Relaxed crystal structures

SiBrCl (P21/m), relaxed in r2SCAN+rVV10:
{"group": "P2_1/m", "cell": {"a": 6.869, "b": 3.964, "c": 6.68, "beta": 102.97}, "sites": [["Si", "2e", 0.0882, 0.25, -0.015], ["Br", "2e", 0.3652, 0.25, 0.231], ["Cl", "2e", 0.1551, 0.25, 0.7012]]}

BrCl (C2/m), relaxed in r2SCAN+rVV10:
{"group": "C2/m", "cell": {"a": 4.122, "b": 6.555, "c": 8.358, "beta": 89.37}, "sites": [["Br", "4i", 0.1371, 0, 0.1205], ["Cl", "4i", 0.3671, 0, 0.6044]]}

Au2BrCl (P42cm), relaxed in r2SCAN+rVV10:
{"group": "P4_2cm", "cell": {"a": 4.187, "c": 11.754}, "sites": [["Au", "4d", 0.2491, 0.2491, 0], ["Cl", "2a", 0, 0, 0.1563], ["Br", "2b", 0.5, 0.5, 0.8335]]}

Au2BrCl (Pmmn), relaxed in r2SCAN+rVV10:
{"group": "Pmmn", "origin": 2, "cell": {"a": 6.228, "b": 6.361, "c": 5.211}, "sites": [["Au", "4f", 0.4951, 0.25, -0.1734], ["Cl", "2a", 0.25, 0.25, 0.1619], ["Br", "2b", 0.25, 0.75, 0.5257]]}

Au2BrCl (Pmma), relaxed in r2SCAN+rVV10:
{"group": "Pmma", "cell": {"a": 5.852, "b": 5.911, "c": 6.066}, "sites": [["Au", "2a", 0, 0, 0], ["Au", "2b", 0, 0.5, 0], ["Cl", "2e", 0.25, 0, 0.3033], ["Br", "2f", 0.25, 0.5, 0.6718]]}

Au2BrCl (Pmma), relaxed in r2SCAN+rVV10:
{"group": "Pmma", "cell": {"a": 5.927, "b": 5.829, "c": 6.045}, "sites": [["Au", "4k", 0.25, 0.2477, 0.0085], ["Cl", "2e", 0.25, 0, 0.3179], ["Br", "2f", 0.25, 0.5, 0.6822]]}
